Relaxed structures from a DFT study of these cases:
- a regular C-C bond near the interface of SiO2 on the polar faces of 4H-SiC (model 4)
- a regular C-C bond with added H near the interface of SiO2 on the polar faces of 4H-SiC (model 4)

They can include metastable forms and reference structures, such as a clean host or a free molecule. Learned potentials proposed many of the starting structures, and made any amorphous part.

A periodic cell (C92H9O62Si118, charge +1), relaxed in HSE06:
281
Lattice="11.0972 0 0 -0.4268 11.089 0 -0.2095 -0.4619 25.8273" pbc="T T T"
C 10.222 9.213 0.562
C 1.652 0.393 0.728
C 9.745 1.124 0.73
C 6.717 1.92 0.701
C 0.769 3.331 0.724
C 8.891 4.125 0.658
C 7.181 9.963 0.675
C 3.778 2.575 0.845
C 5.93 4.715 0.82
C 2.954 5.538 0.792
C -0.033 6.284 0.776
C 8.054 7.032 0.806
C 5.077 7.738 0.844
C 2.192 8.566 0.776
C 4.188 10.666 0.762
Si 6.325 0.152 1.262
Si 0.359 1.609 1.349
Si 8.457 2.375 1.301
Si 10.601 4.573 1.344
Si 1.69 6.794 1.317
Si 9.778 7.523 1.318
Si 0.811 9.746 1.319
Si 8.926 10.456 1.255
Si 3.356 0.841 1.387
Si 2.489 3.82 1.359
Si 7.634 5.306 1.384
Si 4.654 6.006 1.373
Si 6.778 8.242 1.39
Si 5.454 3.057 1.53
Si 3.849 8.973 1.53
C 6.361 0.13 3.205
C 0.374 1.6 3.24
C 8.481 2.351 3.22
C 10.613 4.561 3.242
C 1.673 6.794 3.232
C 9.773 7.526 3.228
C 0.803 9.726 3.225
C 8.92 10.459 3.184
C 3.364 0.848 3.278
C 2.505 3.816 3.26
C 7.633 5.296 3.276
C 4.667 6.019 3.277
C 6.786 8.259 3.277
C 5.488 3.061 3.366
C 3.819 8.988 3.364
Si 9.759 1.099 3.827
Si 0.8 3.328 3.85
Si -0.043 6.295 3.847
Si 7.212 9.987 3.849
Si 1.652 0.362 3.866
Si 6.791 1.834 3.888
Si 3.769 2.574 3.913
Si 8.914 4.065 3.866
Si 5.934 4.8 3.916
Si 2.943 5.546 3.866
Si 8.071 7.028 3.876
Si 5.095 7.745 3.919
Si 2.085 8.502 3.889
Si 10.193 9.24 3.85
Si 4.24 10.729 3.898
C 9.766 1.099 5.737
C 0.816 3.327 5.741
C -0.049 6.286 5.747
C 10.191 9.242 5.748
C 1.655 0.365 5.76
C 6.793 1.84 5.786
C 3.786 2.578 5.792
C 8.924 4.056 5.767
C 5.936 4.803 5.794
C 2.941 5.546 5.758
C 8.064 7.02 5.769
C 5.084 7.757 5.795
C 2.08 8.505 5.772
C 7.211 9.986 5.753
C 4.235 10.727 5.783
Si 10.226 2.821 6.302
Si 8.065 0.606 6.401
Si 5.08 1.353 6.415
Si 2.079 2.091 6.388
Si 7.213 3.57 6.405
Si 4.218 4.31 6.391
Si 1.231 5.056 6.367
Si 9.345 5.789 6.38
Si 6.355 6.528 6.412
Si 3.366 7.27 6.393
Si 0.373 8.012 6.386
Si 8.485 8.751 6.384
Si 5.508 9.49 6.408
Si 2.52 10.23 6.393
Si -0.477 10.96 6.378
H 9.07 2.659 8.015
C -0.044 -0.136 8.277
C 8.064 0.613 8.312
C 5.074 1.353 8.311
C 2.046 2.108 8.279
C 10.143 2.783 8.27
C 7.224 3.575 8.321
C 4.215 4.303 8.272
C 1.209 5.042 8.257
C 9.338 5.807 8.28
C 6.338 6.526 8.297
C 3.358 7.264 8.28
C 0.372 8.01 8.281
C 8.477 8.755 8.281
C 5.502 9.49 8.31
C 2.518 10.235 8.285
Si 1.663 0.375 8.898
Si 3.782 2.587 8.9
Si 0.808 3.355 8.93
Si 5.907 4.802 8.918
Si 2.936 5.53 8.883
Si -0.047 6.285 8.894
Si 8.034 7.036 8.899
Si 5.059 7.765 8.925
Si 2.088 8.505 8.897
Si 10.185 9.237 8.901
Si 7.204 9.976 8.945
Si 4.219 10.713 8.945
Si 9.771 1.002 8.985
Si 6.775 1.843 8.959
Si 8.874 4.178 9.012
C 2.933 5.513 10.745
C 1.663 0.394 10.763
C 6.779 1.847 10.846
C 3.787 2.577 10.765
C 0.772 3.34 10.804
C 5.907 4.787 10.797
C -0.051 6.273 10.761
C 8.034 7.018 10.764
C 5.054 7.766 10.816
C 2.083 8.499 10.771
C 10.184 9.258 10.776
C 7.209 9.983 10.845
C 4.214 10.707 10.848
C 9.749 1.085 10.861
C 8.924 4.074 10.866
Si 9.76 7.516 11.334
Si 3.368 0.881 11.439
Si 0.371 1.602 11.42
Si 2.522 3.789 11.414
Si 7.597 5.303 11.435
Si 4.62 6.03 11.399
Si 1.668 6.755 11.356
Si 6.77 8.255 11.439
Si 0.811 9.756 11.362
Si 6.35 0.119 11.491
Si 8.479 2.342 11.503
Si 5.465 3.062 11.451
Si 10.632 4.597 11.518
Si 3.76 8.978 11.49
Si 8.911 10.435 11.54
C 9.753 7.512 13.145
C 1.702 6.697 13.192
C 0.851 9.808 13.198
C 0.352 1.616 13.268
C 2.636 3.663 13.31
C 7.568 5.278 13.304
C 4.6 6.03 13.264
C 6.78 8.246 13.323
C 6.35 0.125 13.383
C 3.405 1.04 13.351
C 8.466 2.361 13.415
C 5.304 3.012 13.362
C 10.658 4.614 13.502
C 3.734 8.978 13.457
C 8.922 10.412 13.55
C 3.776 2.578 13.773
Si 8.102 7.019 13.829
Si 1.672 0.426 13.87
Si 5.811 4.776 13.898
Si 2.934 5.46 13.876
Si 0.008 6.487 13.936
Si 5.088 7.708 13.932
Si 1.904 8.429 13.924
Si 10.357 9.106 13.94
Si 9.783 1.109 14.006
Si 6.729 1.863 14.015
Si 0.865 3.285 13.967
Si 8.868 4.118 14.027
Si 4.189 10.758 13.977
Si 7.132 9.938 14.073
H 3.756 2.596 14.864
C 0.389 8.018 15.142
O 8.443 6.98 15.432
O 1.495 0.449 15.512
O 5.647 4.897 15.52
O 2.806 5.424 15.501
O 5.366 7.496 15.54
O 10.059 1.213 15.631
O 6.924 1.923 15.638
O 0.885 3.017 15.603
O 8.61 4.358 15.643
O 4.24 10.672 15.614
O 6.745 9.857 15.69
Si 0.47 1.538 16.179
H 0.395 8.074 16.223
Si 8.454 5.749 16.495
Si 5.599 6.202 16.503
Si 5.433 10.21 16.621
Si 2.887 5.487 17.115
Si 6.715 1.847 17.239
O 7.036 6.022 17.283
O 9.777 5.744 17.404
O 1.433 6.087 17.523
O 4.291 6.264 17.457
O 6.243 0.355 17.571
O 5.51 2.858 17.569
O 0.567 1.456 17.761
O 4.846 9.198 17.761
O 3.194 4.105 17.893
O 8.003 2.026 18.213
Si -0.028 6.209 18.237
O -0.347 7.767 18.558
Si 4.464 3.428 18.653
O 10.502 10.383 19.131
Si 0.238 0.874 19.229
Si 4.57 9.612 19.32
O 3.935 -0.268 19.487
O 3.749 2.281 19.485
O 0.04 5.246 19.553
Si -0.021 8.953 19.609
O 5.395 4.309 19.667
O 10.107 1.767 19.806
Si 8.489 1.964 19.776
O 1.579 9.002 19.751
O 5.957 9.971 20.008
O 1.585 0.942 20.123
Si 3.203 0.973 20.204
O 2.239 6.464 20.235
O 4.018 8.354 20.182
O 7.917 3.373 20.381
Si 2.519 8.016 20.619
O 7.935 0.757 20.72
Si 6.441 3.893 20.847
Si 1.072 5.456 20.762
O 8.256 9.286 20.951
O 10.57 8.487 21.075
Si 7.057 10.341 21.087
O 1.792 4.157 21.413
O 5.805 2.61 21.59
O 8.574 6.759 21.736
O 3.643 1.103 21.769
Si 9.156 8.266 21.801
O 6.551 5.146 21.86
O 0.382 6.181 22.034
O 2.139 8.208 22.197
Si 4.575 2.183 22.519
O 6.542 10.068 22.606
Si 7.486 6.11 22.747
O 3.795 3.536 22.939
Si 2.441 4.375 22.899
Si 1.382 7.023 23.019
O 2.598 5.953 23.303
O 6.635 7.379 23.382
O 9.204 8.568 23.407
Si 6.247 8.944 23.738
O 5.205 1.574 23.892
O 8.224 5.178 23.897
O 4.643 9.032 23.977
O 0.979 1.427 24.133
O 7.663 2.552 24.073
O 10.129 3.276 24.112
O 1.496 3.91 24.099
O -0.008 10.06 24.094
O 2.976 -0.34 24.17
O 0.344 7.47 24.18
Si 10.387 8.679 24.516
Si 8.654 3.743 24.585
Si 1.478 0.006 24.696
Si 0.476 2.85 24.701
Si 6.275 2.288 24.872
Si 3.47 9.627 24.897
O 7.037 9.454 25.064
O 5.753 3.842 25.25
O 2.46 8.337 25.237
H 9.544 0.676 25.458
H 2.777 5.089 25.529
H -0.241 5.814 25.509
H 7.805 6.562 25.543
H 3.644 2.119 25.58
H 4.806 7.287 25.579

A periodic cell (C92H9O62Si118, net moment 1 μB), relaxed in HSE06:
281
Lattice="11.0972 0 0 -0.4268 11.089 0 -0.2095 -0.4619 25.8273" pbc="T T T"
C 8.882 4.124 0.641
C 10.218 9.211 0.554
C 1.65 0.386 0.712
C 9.737 1.119 0.713
C 6.705 1.915 0.684
C 0.763 3.329 0.708
C 7.173 9.96 0.67
C 3.773 2.568 0.833
C 5.919 4.713 0.807
C 2.947 5.539 0.781
C -0.038 6.288 0.757
C 8.048 7.036 0.792
C 5.071 7.736 0.843
C 2.186 8.562 0.775
C 4.18 10.661 0.757
Si 8.917 10.45 1.246
Si 6.317 0.149 1.261
Si 0.355 1.601 1.333
Si 8.444 2.37 1.283
Si 2.487 3.818 1.346
Si 10.596 4.578 1.325
Si 1.682 6.791 1.318
Si 9.771 7.521 1.316
Si 0.805 9.744 1.319
Si 3.349 0.838 1.386
Si 7.621 5.31 1.366
Si 4.646 6.004 1.374
Si 6.772 8.241 1.392
Si 5.447 3.055 1.525
Si 3.842 8.969 1.533
C 6.352 0.126 3.201
C 0.378 1.585 3.212
C 8.455 2.345 3.185
C 2.506 3.816 3.237
C 10.609 4.577 3.211
C 7.616 5.303 3.247
C 1.665 6.791 3.23
C 9.766 7.525 3.224
C 0.797 9.723 3.223
C 8.91 10.448 3.161
C 3.358 0.844 3.275
C 4.656 6.017 3.275
C 6.777 8.258 3.276
C 5.48 3.059 3.359
C 3.811 8.986 3.365
Si 9.749 1.099 3.793
Si 0.79 3.327 3.821
Si 8.903 4.064 3.827
Si -0.051 6.293 3.847
Si 7.206 9.987 3.85
Si 1.645 0.359 3.867
Si 6.782 1.831 3.884
Si 3.76 2.574 3.912
Si 5.928 4.798 3.914
Si 2.933 5.54 3.867
Si 8.063 7.023 3.875
Si 5.088 7.741 3.923
Si 2.077 8.498 3.893
Si 10.183 9.24 3.851
Si 4.233 10.726 3.903
C 9.739 1.045 5.704
Si 10.184 2.827 5.718
C 0.846 3.336 5.72
C 8.864 4.096 5.729
C -0.058 6.278 5.748
C 10.184 9.241 5.749
C 1.643 0.367 5.763
C 6.788 1.837 5.782
C 3.779 2.576 5.79
C 5.927 4.798 5.792
C 2.931 5.543 5.758
C 8.057 7.02 5.768
C 5.077 7.753 5.796
C 2.072 8.502 5.775
C 7.201 9.985 5.754
C 4.225 10.725 5.785
Si 8.058 0.607 6.413
Si 5.075 1.352 6.418
Si 2.07 2.093 6.402
Si 7.206 3.564 6.418
Si 4.211 4.307 6.394
Si 1.222 5.047 6.381
Si 9.334 5.784 6.392
Si 6.351 6.521 6.415
Si 3.359 7.265 6.396
Si 0.362 8.006 6.39
Si 8.477 8.75 6.388
Si 5.502 9.486 6.411
Si 2.508 10.229 6.398
Si 10.607 10.964 6.391
H 10.142 2.73 7.506
C -0.065 -0.112 8.291
C 8.061 0.611 8.318
C 5.077 1.347 8.315
C 2.068 2.105 8.291
C 7.214 3.563 8.32
C 4.218 4.301 8.276
C 1.22 5.038 8.271
C 9.329 5.772 8.289
C 6.337 6.521 8.3
C 3.357 7.263 8.285
C 0.362 8.006 8.287
C 8.473 8.746 8.285
C 5.5 9.487 8.313
C 2.509 10.231 8.29
C 10.182 2.811 8.586
Si 1.653 0.381 8.902
Si 3.789 2.582 8.904
Si 5.916 4.792 8.919
Si 2.935 5.526 8.886
Si -0.058 6.266 8.895
Si 8.041 7.014 8.9
Si 5.06 7.761 8.925
Si 2.08 8.499 8.898
Si 10.178 9.248 8.903
Si 7.208 9.976 8.947
Si 4.214 10.71 8.945
Si 9.744 1.054 9.027
Si 6.782 1.841 8.954
Si 0.823 3.341 8.983
Si 8.893 4.081 9.006
C 1.661 0.393 10.773
C 3.793 2.575 10.776
C 5.91 4.785 10.805
C 2.938 5.511 10.754
C -0.053 6.265 10.768
C 8.034 7.012 10.771
C 5.055 7.763 10.819
C 2.08 8.495 10.775
C 10.182 9.254 10.784
C 9.742 1.068 10.911
C 6.782 1.843 10.853
C 0.807 3.345 10.866
C 8.911 4.075 10.895
C 7.209 9.978 10.852
C 4.213 10.704 10.852
Si 9.761 7.509 11.335
Si 3.368 0.88 11.442
Si 0.371 1.603 11.441
Si 2.535 3.788 11.442
Si 7.603 5.295 11.445
Si 4.623 6.026 11.4
Si 1.667 6.748 11.356
Si 6.772 8.251 11.438
Si 0.809 9.754 11.365
Si 6.352 0.117 11.491
Si 8.481 2.343 11.523
Si 5.47 3.058 11.455
Si 10.629 4.587 11.527
Si 3.759 8.974 11.487
Si 8.911 10.429 11.557
C 1.702 6.691 13.195
C 9.753 7.506 13.151
C 0.85 9.804 13.205
C 0.355 1.61 13.292
C 2.651 3.661 13.337
C 7.565 5.279 13.321
C 4.603 6.029 13.27
C 6.779 8.243 13.328
C 6.351 0.12 13.389
C 3.407 1.037 13.359
C 8.466 2.357 13.438
C 5.31 3.009 13.372
C 10.658 4.611 13.523
C 3.734 8.974 13.459
C 8.922 10.402 13.571
C 3.785 2.573 13.79
Si 8.101 7.017 13.832
Si 1.675 0.421 13.88
Si 5.812 4.774 13.904
Si 2.938 5.46 13.881
Si 0.008 6.48 13.94
Si 5.088 7.706 13.931
Si 1.904 8.423 13.924
Si 10.356 9.099 13.947
Si 9.784 1.103 14.02
Si 6.73 1.859 14.02
Si 0.87 3.284 13.978
Si 8.866 4.116 14.038
Si 4.189 10.754 13.974
Si 7.133 9.933 14.077
H 3.772 2.581 14.882
C 0.392 8.012 15.147
O 8.439 6.985 15.441
O 1.504 0.443 15.526
O 5.637 4.896 15.531
O 2.805 5.445 15.51
O 5.358 7.498 15.545
O 10.062 1.205 15.649
O 6.913 1.913 15.648
O 0.891 3.015 15.619
O 4.236 10.666 15.615
O 8.601 4.356 15.658
O 6.744 9.852 15.699
Si 0.476 1.534 16.182
H 0.399 8.071 16.228
Si 8.446 5.752 16.496
Si 5.594 6.204 16.506
Si 5.428 10.203 16.618
Si 2.885 5.496 17.117
Si 6.704 1.836 17.243
O 7.029 6.026 17.29
O 9.767 5.748 17.411
O 1.43 6.094 17.532
O 4.29 6.268 17.47
O 6.232 0.345 17.579
O 5.498 2.847 17.578
O 0.571 1.456 17.769
O 4.838 9.192 17.761
O 3.186 4.11 17.894
O 7.991 2.017 18.22
Si -0.035 6.212 18.235
O -0.356 7.769 18.563
Si 4.452 3.428 18.651
O 10.49 10.384 19.134
Si 0.23 0.874 19.23
Si 4.564 9.617 19.315
O 3.927 -0.263 19.479
O 3.73 2.288 19.487
O 0.034 5.248 19.552
Si -0.029 8.955 19.61
O 5.386 4.309 19.664
O 10.099 1.767 19.808
Si 8.48 1.961 19.779
O 1.571 9.007 19.751
O 5.948 9.977 20.006
O 1.574 0.937 20.13
Si 3.192 0.974 20.201
O 2.236 6.469 20.23
O 4.011 8.361 20.183
O 7.909 3.371 20.382
Si 2.513 8.021 20.617
O 7.93 0.755 20.727
Si 6.432 3.892 20.843
Si 1.07 5.46 20.756
O 8.247 9.284 20.949
O 10.563 8.491 21.077
Si 7.048 10.339 21.089
O 1.79 4.16 21.401
O 5.793 2.609 21.581
O 8.568 6.759 21.73
O 3.635 1.098 21.765
Si 9.149 8.266 21.802
O 6.544 5.147 21.853
O 0.38 6.182 22.028
O 2.134 8.21 22.194
Si 4.565 2.18 22.513
O 6.529 10.062 22.603
Si 7.482 6.106 22.743
O 3.783 3.533 22.932
Si 2.432 4.375 22.892
Si 1.378 7.025 23.017
O 2.594 5.953 23.294
O 6.627 7.374 23.372
O 9.195 8.568 23.406
Si 6.233 8.937 23.737
O 5.195 1.568 23.88
O 8.223 5.171 23.882
O 4.63 9.02 23.968
O 0.988 1.425 24.118
O 7.645 2.553 24.058
O 10.116 3.254 24.095
O 1.473 3.915 24.079
O -0.017 10.062 24.08
O 2.972 -0.353 24.155
O 0.335 7.473 24.169
Si 10.38 8.682 24.515
Si 8.647 3.734 24.577
Si 1.476 0.001 24.687
Si 0.468 2.842 24.69
Si 6.261 2.285 24.866
Si 3.462 9.619 24.897
O 7.021 9.448 25.058
O 5.731 3.838 25.235
O 2.449 8.331 25.232
H 9.537 0.666 25.441
H 2.775 5.103 25.518
H -0.242 5.833 25.491
H 7.802 6.583 25.53
H 3.64 2.103 25.569
H 4.799 7.284 25.579

A periodic cell (C92H9O62Si118, net moment 1 μB), relaxed in HSE06:
281
Lattice="11.0972 0 0 -0.4268 11.089 0 -0.2095 -0.4619 25.8273" pbc="T T T"
C 10.218 9.211 0.566
C 1.648 0.391 0.731
C 9.74 1.123 0.732
C 6.711 1.917 0.702
C 0.764 3.329 0.726
C 8.886 4.123 0.659
C 7.177 9.96 0.678
C 3.771 2.573 0.848
C 5.924 4.714 0.819
C 2.948 5.533 0.797
C -0.038 6.282 0.778
C 8.049 7.031 0.807
C 5.072 7.735 0.846
C 2.188 8.562 0.778
C 4.182 10.663 0.763
Si 6.32 0.148 1.267
Si 8.452 2.373 1.309
Si 1.685 6.79 1.326
Si 9.773 7.52 1.326
Si 0.807 9.744 1.327
Si 8.921 10.455 1.264
Si 3.352 0.84 1.395
Si 0.353 1.607 1.359
Si 2.481 3.816 1.373
Si 10.597 4.571 1.354
Si 7.628 5.305 1.389
Si 4.648 6.004 1.38
Si 6.774 8.239 1.397
Si 5.447 3.057 1.532
Si 3.844 8.97 1.536
C 6.355 0.125 3.201
C 0.37 1.599 3.244
C 8.475 2.349 3.22
C 10.609 4.558 3.244
C 1.668 6.791 3.236
C 9.769 7.524 3.231
C 0.799 9.724 3.229
C 8.915 10.457 3.186
C 3.36 0.845 3.281
C 2.493 3.812 3.27
C 7.627 5.295 3.274
C 4.661 6.016 3.279
C 6.78 8.257 3.279
C 5.48 3.061 3.363
C 3.814 8.985 3.367
Si 9.756 1.1 3.839
Si 1.646 0.361 3.877
Si 6.782 1.831 3.886
Si 3.763 2.573 3.922
Si 0.786 3.324 3.88
Si 8.909 4.065 3.875
Si 5.93 4.797 3.924
Si 2.937 5.541 3.877
Si -0.048 6.291 3.858
Si 8.066 7.025 3.883
Si 5.091 7.741 3.926
Si 2.08 8.498 3.897
Si 10.188 9.238 3.859
Si 7.208 9.986 3.857
Si 4.235 10.726 3.905
C 9.769 1.089 5.73
C 1.653 0.363 5.764
C 6.768 1.83 5.766
C 3.777 2.577 5.794
C 0.787 3.319 5.763
C 8.914 4.073 5.753
C 5.932 4.797 5.796
C 2.935 5.541 5.762
C -0.051 6.284 5.75
C 8.059 7.022 5.771
C 5.08 7.753 5.797
C 2.077 8.501 5.776
C 10.188 9.24 5.752
C 7.206 9.987 5.755
C 4.228 10.721 5.785
Si 8.064 0.621 6.407
Si 5.071 1.349 6.418
Si 2.067 2.095 6.401
Si 10.172 2.818 6.399
Si 7.22 3.553 6.412
Si 4.217 4.307 6.397
Si 1.224 5.044 6.381
Si 9.34 5.787 6.388
Si 6.354 6.521 6.416
Si 3.363 7.265 6.399
Si 0.369 8.007 6.392
Si 8.48 8.752 6.389
Si 5.507 9.487 6.412
Si 2.514 10.227 6.398
Si 10.615 10.963 6.386
H 8.497 2.33 7.225
C -0.054 -0.118 8.281
C 8.057 0.604 8.32
C 5.077 1.345 8.312
C 2.077 2.103 8.286
C 10.194 2.822 8.319
C 7.209 3.566 8.324
C 4.219 4.302 8.276
C 1.227 5.046 8.265
C 9.334 5.782 8.282
C 6.34 6.523 8.299
C 3.363 7.263 8.284
C 0.368 8.009 8.285
C 8.478 8.747 8.284
C 5.503 9.486 8.312
C 2.515 10.229 8.288
Si 1.66 0.38 8.895
Si 3.791 2.581 8.9
Si 0.805 3.336 8.925
Si 5.914 4.797 8.919
Si 2.938 5.528 8.883
Si -0.052 6.27 8.888
Si 8.047 7.015 8.895
Si 5.063 7.762 8.924
Si 2.086 8.5 8.896
Si 10.184 9.251 8.898
Si 7.21 9.97 8.946
Si 4.218 10.709 8.943
Si 9.763 1.089 8.956
Si 6.776 1.839 8.957
Si 8.924 4.067 8.95
C 2.942 5.512 10.749
C 1.666 0.393 10.764
C 6.783 1.842 10.849
C 3.796 2.575 10.769
C 0.797 3.342 10.82
C 8.928 4.066 10.849
C 5.913 4.785 10.801
C -0.047 6.268 10.759
C 8.04 7.013 10.763
C 5.06 7.764 10.818
C 2.086 8.495 10.772
C 10.188 9.257 10.775
C 7.213 9.979 10.847
C 4.217 10.704 10.85
C 9.752 1.089 10.857
Si 9.765 7.512 11.326
Si 3.371 0.88 11.435
Si 0.373 1.607 11.415
Si 5.472 3.059 11.449
Si 2.53 3.787 11.417
Si 7.615 5.289 11.419
Si 4.627 6.027 11.397
Si 1.671 6.749 11.352
Si 6.779 8.25 11.434
Si 0.814 9.756 11.357
Si 6.356 0.117 11.487
Si 8.489 2.345 11.497
Si 10.633 4.585 11.501
Si 3.764 8.975 11.485
Si 8.918 10.443 11.526
C 9.758 7.51 13.14
C 1.708 6.693 13.191
C 0.856 9.805 13.197
C 0.357 1.612 13.27
C 2.647 3.661 13.317
C 7.576 5.274 13.299
C 4.607 6.029 13.266
C 6.785 8.243 13.323
C 6.355 0.121 13.384
C 3.41 1.038 13.352
C 8.471 2.358 13.417
C 5.312 3.01 13.364
C 10.662 4.611 13.501
C 3.739 8.974 13.457
C 8.927 10.411 13.549
C 3.784 2.575 13.777
Si 8.108 7.014 13.818
Si 1.677 0.424 13.867
Si 5.821 4.774 13.891
Si 2.941 5.458 13.872
Si 0.011 6.482 13.928
Si 5.093 7.707 13.928
Si 1.908 8.425 13.919
Si 10.36 9.103 13.933
Si 9.788 1.107 14.001
Si 6.736 1.861 14.009
Si 0.871 3.284 13.961
Si 8.875 4.115 14.02
Si 4.193 10.755 13.971
Si 7.14 9.935 14.066
H 3.766 2.589 14.869
C 0.392 8.014 15.139
O 8.445 6.979 15.428
O 1.503 0.447 15.513
O 5.657 4.896 15.518
O 2.815 5.43 15.502
O 5.368 7.498 15.541
O 10.063 1.209 15.631
O 6.925 1.919 15.639
O 0.89 3.016 15.603
O 8.617 4.355 15.643
O 4.244 10.668 15.612
O 6.753 9.855 15.69
Si 0.475 1.537 16.169
H 0.394 8.072 16.22
Si 8.46 5.748 16.485
Si 5.608 6.201 16.497
Si 5.438 10.206 16.613
Si 2.896 5.49 17.11
Si 6.715 1.841 17.235
O 7.044 6.022 17.282
O 9.781 5.748 17.401
O 1.443 6.092 17.527
O 4.303 6.26 17.46
O 6.244 0.349 17.571
O 5.511 2.852 17.573
O 0.569 1.455 17.757
O 4.85 9.197 17.76
O 3.195 4.107 17.895
O 8.001 2.02 18.216
Si -0.022 6.212 18.23
O -0.344 7.769 18.561
Si 4.466 3.43 18.65
O 10.501 10.384 19.132
Si 0.238 0.875 19.221
Si 4.571 9.617 19.315
O 3.934 -0.264 19.48
O 3.748 2.287 19.488
O 0.044 5.25 19.55
Si -0.021 8.954 19.61
O 5.397 4.309 19.667
O 10.107 1.766 19.804
Si 8.488 1.96 19.776
O 1.578 9.007 19.757
O 5.953 9.978 20.011
O 1.584 0.944 20.119
Si 3.202 0.976 20.201
O 2.244 6.468 20.236
O 4.017 8.361 20.183
O 7.916 3.368 20.384
Si 2.521 8.021 20.622
O 7.939 0.754 20.725
Si 6.441 3.892 20.848
Si 1.075 5.461 20.759
O 8.25 9.281 20.953
O 10.566 8.491 21.076
Si 7.054 10.339 21.092
O 1.79 4.161 21.41
O 5.801 2.611 21.591
O 8.576 6.758 21.74
O 3.643 1.101 21.767
Si 9.154 8.266 21.806
O 6.554 5.146 21.858
O 0.383 6.186 22.029
O 2.14 8.209 22.2
Si 4.572 2.182 22.521
O 6.537 10.064 22.608
Si 7.487 6.107 22.752
O 3.786 3.533 22.938
Si 2.433 4.374 22.901
Si 1.38 7.026 23.023
O 2.594 5.952 23.302
O 6.631 7.376 23.379
O 9.201 8.571 23.409
Si 6.241 8.941 23.744
O 5.202 1.573 23.892
O 8.226 5.173 23.895
O 4.637 9.03 23.976
O 0.984 1.427 24.134
O 7.655 2.552 24.072
O 10.122 3.264 24.112
O 1.48 3.912 24.092
O -0.013 10.062 24.096
O 2.971 -0.347 24.17
O 0.336 7.472 24.177
Si 10.382 8.682 24.525
Si 8.651 3.737 24.593
Si 1.474 0.005 24.704
Si 0.471 2.846 24.708
Si 6.27 2.286 24.878
Si 3.465 9.623 24.903
O 7.033 9.448 25.066
O 5.746 3.841 25.246
O 2.453 8.332 25.236
H 9.54 0.674 25.461
H 2.77 5.081 25.535
H -0.245 5.81 25.512
H 7.8 6.568 25.544
H 3.629 2.12 25.583
H 4.801 7.284 25.582
